Relaxed structures: Im-3m W(110) on P63/mmc BaAgSb(10-10)

12 cells of W(110) on 2 of BaAgSb(10-10), with [1-10] along [0001]; the film is strained by +3.1% and +2.2% in the plane and −1.9% along its normal. The learned potential PET-MAD placed the film on the substrate, for up to three pairs of terminations. DFT then relaxed up to 6 Å on each side of the interface, with the rest of the substrate held and the rest of the film rigid, and the same atoms of each slab alone.

The interface (Ag24Ba24Sb24W72), relaxed in r2SCAN+rVV10:
144
Lattice="0 9.2083 0 -9.6881 0 0 0 0 51.2" pbc="T T F"
Ag -7.264 6.901 6.691
Ag -2.42 6.901 6.691
Sb -9.686 6.899 7.753
Sb -4.842 6.899 7.753
Ba -7.265 4.609 9.242
Ba -2.421 4.609 9.242
Ba -7.262 9.203 9.24
Ba -2.418 9.203 9.24
Sb -9.685 2.301 10.492
Sb -4.841 2.301 10.492
Ag -4.843 6.907 10.555
Ag 0.001 6.907 10.555
Ag -7.261 2.301 11.976
Ag -2.417 2.301 11.976
Sb -7.266 6.906 11.955
Sb -2.422 6.906 11.955
Ba -4.844 0 13.359
Ba 0 0 13.359
Ba -4.844 4.604 13.359
Ba 0 4.604 13.359
Sb -7.266 2.302 14.758
Sb -2.422 2.302 14.758
Ag -7.266 6.906 14.758
Ag -2.422 6.906 14.758
Ag -4.844 2.302 16.156
Ag 0 2.302 16.156
Sb -4.844 6.906 16.156
Sb 0 6.906 16.156
Ba -7.266 0 17.554
Ba -2.422 0 17.554
Ba -7.266 4.604 17.554
Ba -2.422 4.604 17.554
Sb -4.844 2.302 18.953
Sb 0 2.302 18.953
Ag -4.844 6.906 18.953
Ag 0 6.906 18.953
Ag -7.266 2.302 20.351
Ag -2.422 2.302 20.351
Sb -7.266 6.906 20.351
Sb -2.422 6.906 20.351
Ba -4.844 0 21.749
Ba 0 0 21.749
Ba -4.844 4.604 21.749
Ba 0 4.604 21.749
Sb -7.266 2.302 23.148
Sb -2.422 2.302 23.148
Ag -7.266 6.906 23.148
Ag -2.422 6.906 23.148
Ag -4.844 2.302 24.546
Ag 0 2.302 24.546
Sb -4.844 6.906 24.546
Sb 0 6.906 24.546
Ba -7.266 0 25.945
Ba -2.422 0 25.945
Ba -7.266 4.604 25.945
Ba -2.422 4.604 25.945
Ag -9.666 6.943 27.297
Ag -4.866 6.944 27.297
Sb -9.627 2.249 27.419
Sb -4.904 2.248 27.418
Ag -2.421 2.088 28.631
Sb -2.422 7.028 28.616
Sb -7.266 6.888 28.693
Ag -7.265 2.242 29.029
Ba -4.479 4.686 29.973
Ba -0.364 4.687 29.975
Ba -4.796 8.831 30.389
Ba -0.048 8.834 30.387
Sb -2.421 2.188 31.463
Ag -8.637 2.342 31.484
Ag -5.891 2.341 31.484
Sb -7.264 5.358 31.621
W -2.42 0.384 33.646
W -8.872 0.398 33.75
W -4.055 2.733 33.676
W -0.786 2.733 33.675
W -8.958 5.035 33.714
W -5.57 5.035 33.714
W -2.42 5.037 33.699
W -4.006 7.339 33.723
W -0.834 7.339 33.723
W -7.264 7.394 33.703
W -5.656 0.398 33.75
W -7.264 2.749 33.797
W -4.033 0.43 35.829
W -0.807 0.43 35.829
W -2.42 2.72 35.845
W -7.264 5.045 35.85
W -4.012 5.019 35.847
W -0.828 5.019 35.847
W -8.88 7.325 35.836
W -5.648 7.324 35.836
W -2.42 7.334 35.828
W -7.264 0.431 35.851
W -8.876 2.746 35.868
W -5.652 2.745 35.868
W -8.882 0.424 38.035
W -5.646 0.424 38.035
W -2.42 0.423 38.035
W -7.264 2.732 38.044
W -4.029 2.724 38.036
W -0.81 2.724 38.036
W -8.879 5.035 38.038
W -5.649 5.035 38.038
W -2.42 5.034 38.038
W -7.264 7.337 38.031
W -4.035 7.333 38.032
W -0.805 7.333 38.032
W -7.263 0.426 40.222
W -4.034 0.426 40.222
W -0.805 0.426 40.222
W -8.878 2.728 40.222
W -5.649 2.728 40.222
W -2.419 2.728 40.222
W -7.263 5.03 40.222
W -4.034 5.03 40.222
W -0.805 5.03 40.222
W -8.878 7.332 40.222
W -5.649 7.332 40.222
W -2.419 7.332 40.222
W -8.876 0.423 42.415
W -5.646 0.423 42.415
W -2.417 0.423 42.415
W -7.261 2.725 42.415
W -4.032 2.725 42.415
W -0.802 2.725 42.415
W -8.876 5.027 42.415
W -5.646 5.027 42.415
W -2.417 5.027 42.415
W -7.261 7.33 42.415
W -4.032 7.33 42.415
W -0.802 7.33 42.415
W -7.256 0.42 44.514
W -4.027 0.42 44.514
W -0.797 0.42 44.514
W -8.871 2.722 44.514
W -5.641 2.722 44.514
W -2.412 2.722 44.514
W -7.256 5.024 44.514
W -4.027 5.024 44.514
W -0.797 5.024 44.514
W -8.871 7.326 44.514
W -5.641 7.326 44.514
W -2.412 7.326 44.514

The strained slab of Im-3m W(110) alone (W72), relaxed in r2SCAN+rVV10:
72
Lattice="0 9.2083 0 -9.6881 0 0 0 0 24" pbc="T T F"
W -8.879 0.407 6.624
W -5.649 0.406 6.624
W -2.42 0.406 6.624
W -7.264 2.708 6.624
W -4.034 2.708 6.624
W -0.805 2.708 6.624
W -8.879 5.01 6.624
W -5.649 5.011 6.624
W -2.42 5.01 6.624
W -7.264 7.312 6.624
W -4.034 7.313 6.624
W -0.805 7.313 6.624
W -7.265 0.406 8.715
W -4.035 0.406 8.715
W -0.806 0.406 8.715
W -8.879 2.708 8.715
W -5.65 2.708 8.715
W -2.421 2.708 8.715
W -7.265 5.01 8.715
W -4.035 5.01 8.715
W -0.806 5.01 8.715
W -8.879 7.312 8.715
W -5.65 7.312 8.715
W -2.421 7.312 8.715
W -8.88 0.407 10.914
W -5.651 0.407 10.914
W -2.421 0.407 10.914
W -7.265 2.709 10.914
W -4.036 2.709 10.914
W -0.806 2.709 10.914
W -8.88 5.011 10.914
W -5.651 5.011 10.914
W -2.421 5.011 10.914
W -7.265 7.313 10.914
W -4.036 7.313 10.914
W -0.806 7.313 10.914
W -7.266 0.407 13.098
W -4.036 0.407 13.098
W -0.807 0.407 13.098
W -8.88 2.709 13.098
W -5.651 2.709 13.098
W -2.421 2.709 13.098
W -7.266 5.011 13.098
W -4.036 5.011 13.098
W -0.807 5.011 13.098
W -8.88 7.314 13.098
W -5.651 7.314 13.098
W -2.421 7.314 13.098
W -8.878 0.404 15.29
W -5.648 0.404 15.29
W -2.419 0.404 15.29
W -7.263 2.706 15.29
W -4.034 2.706 15.29
W -0.804 2.706 15.29
W -8.878 5.008 15.29
W -5.648 5.008 15.29
W -2.419 5.008 15.29
W -7.263 7.311 15.29
W -4.034 7.311 15.29
W -0.804 7.311 15.29
W -7.258 0.401 17.39
W -4.029 0.401 17.39
W -0.799 0.401 17.39
W -8.873 2.703 17.39
W -5.644 2.703 17.39
W -2.414 2.703 17.39
W -7.258 5.005 17.39
W -4.029 5.005 17.39
W -0.799 5.005 17.39
W -8.873 7.307 17.39
W -5.644 7.307 17.39
W -2.414 7.307 17.39
